Relaxed structures from a DFT study of CHCOH adsorbed on Ru(0001)

They can include metastable forms and reference structures, such as a clean host or a free molecule. Learned potentials proposed many of the starting structures, and made any amorphous part.

A slab (C2H2ORu64), relaxed in rev-vdW-DF2 with the first 32 atoms held:
69
Lattice="10.8425 0 0 -5.4212 9.3898 0 0 0 22.5" pbc="T T F"
Ru 0 1.565 6
Ru 2.711 1.565 6
Ru 5.421 1.565 6
Ru 8.132 1.565 6
Ru -1.355 3.912 6
Ru 1.355 3.912 6
Ru 4.066 3.912 6
Ru 6.777 3.912 6
Ru -2.711 6.26 6
Ru 0 6.26 6
Ru 2.711 6.26 6
Ru 5.421 6.26 6
Ru -4.066 8.607 6
Ru -1.355 8.607 6
Ru 1.355 8.607 6
Ru 4.066 8.607 6
Ru 1.355 0.783 8.138
Ru 4.066 0.783 8.138
Ru 6.777 0.783 8.138
Ru 9.487 0.783 8.138
Ru 0 3.13 8.138
Ru 2.711 3.13 8.138
Ru 5.421 3.13 8.138
Ru 8.132 3.13 8.138
Ru -1.355 5.477 8.138
Ru 1.355 5.477 8.138
Ru 4.066 5.477 8.138
Ru 6.777 5.477 8.138
Ru -2.711 7.825 8.138
Ru 0 7.825 8.138
Ru 2.711 7.825 8.138
Ru 5.421 7.825 8.138
Ru 8.138 1.562 10.241
Ru 2.716 6.257 10.25
Ru 0.017 1.573 10.265
Ru 2.719 1.559 10.272
Ru 5.418 1.572 10.262
Ru -1.357 3.903 10.28
Ru 1.366 3.918 10.271
Ru 4.071 3.915 10.271
Ru 6.793 3.901 10.282
Ru -2.704 6.255 10.266
Ru 0.01 6.254 10.271
Ru 5.425 6.254 10.271
Ru -4.057 8.607 10.264
Ru -1.35 8.607 10.265
Ru 1.364 8.604 10.271
Ru 4.072 8.604 10.272
Ru 1.35 0.783 12.329
Ru 4.08 0.782 12.329
Ru 2.712 3.123 12.329
Ru 0.041 3.162 12.328
Ru 5.395 3.16 12.329
Ru -1.365 5.465 12.331
Ru 1.362 5.497 12.332
Ru 4.068 5.498 12.328
Ru 6.792 5.463 12.33
Ru -2.708 7.822 12.323
Ru -0.021 7.805 12.33
Ru 5.446 7.812 12.329
Ru 6.678 0.756 12.389
Ru 9.59 0.762 12.386
Ru 8.13 3.133 12.388
Ru 2.717 7.906 12.406
C 8.141 1.383 13.8
C 2.706 9.34 13.964
H 8.141 1.993 14.719
H 2.693 7.903 15.226
O 2.703 8.88 15.246

A slab (C2H2ORu64), relaxed in rev-vdW-DF2 with the first 32 atoms held:
69
Lattice="10.8425 0 0 -5.4212 9.3898 0 0 0 22.5" pbc="T T F"
Ru 0 1.565 6
Ru 2.711 1.565 6
Ru 5.421 1.565 6
Ru 8.132 1.565 6
Ru -1.355 3.912 6
Ru 1.355 3.912 6
Ru 4.066 3.912 6
Ru 6.777 3.912 6
Ru -2.711 6.26 6
Ru 0 6.26 6
Ru 2.711 6.26 6
Ru 5.421 6.26 6
Ru -4.066 8.607 6
Ru -1.355 8.607 6
Ru 1.355 8.607 6
Ru 4.066 8.607 6
Ru 1.355 0.783 8.138
Ru 4.066 0.783 8.138
Ru 6.777 0.783 8.138
Ru 9.487 0.783 8.138
Ru 0 3.13 8.138
Ru 2.711 3.13 8.138
Ru 5.421 3.13 8.138
Ru 8.132 3.13 8.138
Ru -1.355 5.477 8.138
Ru 1.355 5.477 8.138
Ru 4.066 5.477 8.138
Ru 6.777 5.477 8.138
Ru -2.711 7.825 8.138
Ru 0 7.825 8.138
Ru 2.711 7.825 8.138
Ru 5.421 7.825 8.138
Ru 2.724 1.571 10.248
Ru 5.425 6.246 10.24
Ru 0.018 1.566 10.279
Ru 5.434 1.565 10.273
Ru 8.134 1.565 10.281
Ru -1.35 3.906 10.272
Ru 1.361 3.908 10.269
Ru 4.066 3.913 10.274
Ru 6.784 3.902 10.273
Ru -2.711 6.257 10.26
Ru 0.003 6.259 10.265
Ru 2.718 6.258 10.268
Ru -4.053 8.601 10.26
Ru -1.354 8.607 10.266
Ru 1.363 8.608 10.27
Ru 4.077 8.592 10.283
Ru 4.098 0.806 12.324
Ru 6.766 0.779 12.334
Ru 9.483 0.788 12.33
Ru 2.704 3.122 12.33
Ru 5.417 3.135 12.331
Ru 8.13 3.146 12.336
Ru 0 3.155 12.335
Ru 6.776 5.45 12.325
Ru -1.357 5.492 12.33
Ru 1.352 5.481 12.33
Ru 4.073 5.492 12.328
Ru -0.008 7.823 12.331
Ru 2.686 7.814 12.334
Ru 1.327 0.806 12.386
Ru -2.693 7.821 12.41
Ru 5.374 7.841 12.384
C -4.88 9.037 13.993
C -3.576 8.519 14.112
H 5.391 9.371 14.867
H -2.093 8.086 15.218
O -2.995 8.449 15.327

A slab (C2H2ORu64), relaxed in rev-vdW-DF2 with the first 32 atoms held:
69
Lattice="10.8425 0 0 -5.4212 9.3898 0 0 0 22.5" pbc="T T F"
Ru 0 1.565 6
Ru 2.711 1.565 6
Ru 5.421 1.565 6
Ru 8.132 1.565 6
Ru -1.355 3.912 6
Ru 1.355 3.912 6
Ru 4.066 3.912 6
Ru 6.777 3.912 6
Ru -2.711 6.26 6
Ru 0 6.26 6
Ru 2.711 6.26 6
Ru 5.421 6.26 6
Ru -4.066 8.607 6
Ru -1.355 8.607 6
Ru 1.355 8.607 6
Ru 4.066 8.607 6
Ru 1.355 0.783 8.138
Ru 4.066 0.783 8.138
Ru 6.777 0.783 8.138
Ru 9.487 0.783 8.138
Ru 0 3.13 8.138
Ru 2.711 3.13 8.138
Ru 5.421 3.13 8.138
Ru 8.132 3.13 8.138
Ru -1.355 5.477 8.138
Ru 1.355 5.477 8.138
Ru 4.066 5.477 8.138
Ru 6.777 5.477 8.138
Ru -2.711 7.825 8.138
Ru 0 7.825 8.138
Ru 2.711 7.825 8.138
Ru 5.421 7.825 8.138
Ru -0.002 6.262 10.239
Ru 0.009 1.565 10.267
Ru 2.719 1.553 10.254
Ru 5.427 1.563 10.268
Ru 8.143 1.562 10.264
Ru -1.345 3.909 10.253
Ru 1.357 3.906 10.264
Ru 4.073 3.9 10.277
Ru 6.785 3.91 10.274
Ru -2.71 6.262 10.274
Ru 2.707 6.258 10.282
Ru 5.433 6.256 10.28
Ru -4.057 8.594 10.271
Ru -1.342 8.604 10.275
Ru 1.363 8.6 10.268
Ru 4.077 8.602 10.269
Ru 1.363 0.74 12.322
Ru 4.069 0.79 12.329
Ru 6.785 0.783 12.331
Ru 9.492 0.787 12.332
Ru 5.448 3.118 12.335
Ru 8.151 3.125 12.332
Ru -1.369 5.483 12.324
Ru 4.088 5.481 12.33
Ru 6.798 5.471 12.335
Ru -2.693 7.829 12.334
Ru 0.012 7.809 12.329
Ru 5.43 7.829 12.333
Ru 2.724 7.85 12.333
Ru -0.006 3.114 12.41
Ru 2.749 3.141 12.388
Ru 1.402 5.515 12.385
C 2.095 4.402 14.001
C 1.07 3.443 14.109
H 2.674 4.733 14.873
H 0.082 2.225 15.181
O 0.798 2.88 15.305

A slab (C2H2ORu64), relaxed in rev-vdW-DF2 with the first 32 atoms held:
69
Lattice="10.8425 0 0 -5.4212 9.3898 0 0 0 22.5" pbc="T T F"
Ru 0 1.565 6
Ru 2.711 1.565 6
Ru 5.421 1.565 6
Ru 8.132 1.565 6
Ru -1.355 3.912 6
Ru 1.355 3.912 6
Ru 4.066 3.912 6
Ru 6.777 3.912 6
Ru -2.711 6.26 6
Ru 0 6.26 6
Ru 2.711 6.26 6
Ru 5.421 6.26 6
Ru -4.066 8.607 6
Ru -1.355 8.607 6
Ru 1.355 8.607 6
Ru 4.066 8.607 6
Ru 1.355 0.783 8.138
Ru 4.066 0.783 8.138
Ru 6.777 0.783 8.138
Ru 9.487 0.783 8.138
Ru 0 3.13 8.138
Ru 2.711 3.13 8.138
Ru 5.421 3.13 8.138
Ru 8.132 3.13 8.138
Ru -1.355 5.477 8.138
Ru 1.355 5.477 8.138
Ru 4.066 5.477 8.138
Ru 6.777 5.477 8.138
Ru -2.711 7.825 8.138
Ru 0 7.825 8.138
Ru 2.711 7.825 8.138
Ru 5.421 7.825 8.138
Ru -0.003 6.26 10.239
Ru 0.01 1.558 10.27
Ru 2.72 1.557 10.28
Ru 5.428 1.559 10.274
Ru 8.14 1.557 10.264
Ru -1.346 3.909 10.268
Ru 1.355 3.916 10.282
Ru 4.08 3.913 10.277
Ru 6.782 3.908 10.268
Ru -2.701 6.25 10.275
Ru 2.717 6.261 10.264
Ru 5.436 6.259 10.254
Ru -4.051 8.606 10.271
Ru -1.356 8.606 10.274
Ru 1.363 8.6 10.253
Ru 4.07 8.599 10.266
Ru 1.356 0.773 12.333
Ru 4.082 0.767 12.335
Ru 6.79 0.768 12.332
Ru 9.486 0.776 12.332
Ru -0.015 3.106 12.333
Ru 2.719 3.109 12.33
Ru 5.444 3.113 12.335
Ru 8.135 3.122 12.331
Ru -1.336 5.474 12.329
Ru 6.772 5.471 12.329
Ru -2.705 7.807 12.334
Ru -0.012 7.834 12.324
Ru 5.462 7.839 12.322
Ru 1.346 5.418 12.385
Ru 4.075 5.438 12.388
Ru 2.721 7.838 12.411
C 2.657 5.373 14.001
C 2.967 6.741 14.111
H 2.661 4.706 14.872
H 3.511 8.211 15.186
O 3.309 7.261 15.308

A slab (C2H2ORu64), relaxed in rev-vdW-DF2 with the first 32 atoms held:
69
Lattice="10.8425 0 0 -5.4212 9.3898 0 0 0 22.5" pbc="T T F"
Ru 0 1.565 6
Ru 2.711 1.565 6
Ru 5.421 1.565 6
Ru 8.132 1.565 6
Ru -1.355 3.912 6
Ru 1.355 3.912 6
Ru 4.066 3.912 6
Ru 6.777 3.912 6
Ru -2.711 6.26 6
Ru 0 6.26 6
Ru 2.711 6.26 6
Ru 5.421 6.26 6
Ru -4.066 8.607 6
Ru -1.355 8.607 6
Ru 1.355 8.607 6
Ru 4.066 8.607 6
Ru 1.355 0.783 8.138
Ru 4.066 0.783 8.138
Ru 6.777 0.783 8.138
Ru 9.487 0.783 8.138
Ru 0 3.13 8.138
Ru 2.711 3.13 8.138
Ru 5.421 3.13 8.138
Ru 8.132 3.13 8.138
Ru -1.355 5.477 8.138
Ru 1.355 5.477 8.138
Ru 4.066 5.477 8.138
Ru 6.777 5.477 8.138
Ru -2.711 7.825 8.138
Ru 0 7.825 8.138
Ru 2.711 7.825 8.138
Ru 5.421 7.825 8.138
Ru 8.122 1.57 10.245
Ru 5.427 6.237 10.25
Ru 0.002 1.563 10.275
Ru 2.712 1.558 10.272
Ru 5.42 1.563 10.274
Ru -1.349 3.906 10.268
Ru 1.366 3.906 10.271
Ru 4.069 3.897 10.272
Ru 6.788 3.909 10.271
Ru -2.706 6.256 10.267
Ru 0.011 6.257 10.266
Ru 2.719 6.267 10.272
Ru -4.059 8.598 10.274
Ru -1.349 8.607 10.272
Ru 1.374 8.598 10.271
Ru 4.064 8.599 10.251
Ru 4.064 0.775 12.331
Ru 6.754 0.796 12.325
Ru 2.707 3.124 12.333
Ru 5.432 3.133 12.331
Ru 8.138 3.124 12.328
Ru 0.009 3.167 12.332
Ru 4.069 5.436 12.322
Ru -1.347 5.481 12.327
Ru 1.368 5.495 12.335
Ru 6.778 5.479 12.327
Ru -2.676 7.807 12.332
Ru 0.025 7.823 12.332
Ru 1.305 0.745 12.378
Ru 9.486 0.841 12.381
Ru 2.733 7.838 12.415
Ru 5.469 7.785 12.379
C 5.238 9.29 13.89
C 4.016 8.544 13.965
H 0.298 0.176 14.838
H 2.735 7.744 15.146
O 3.565 8.258 15.22
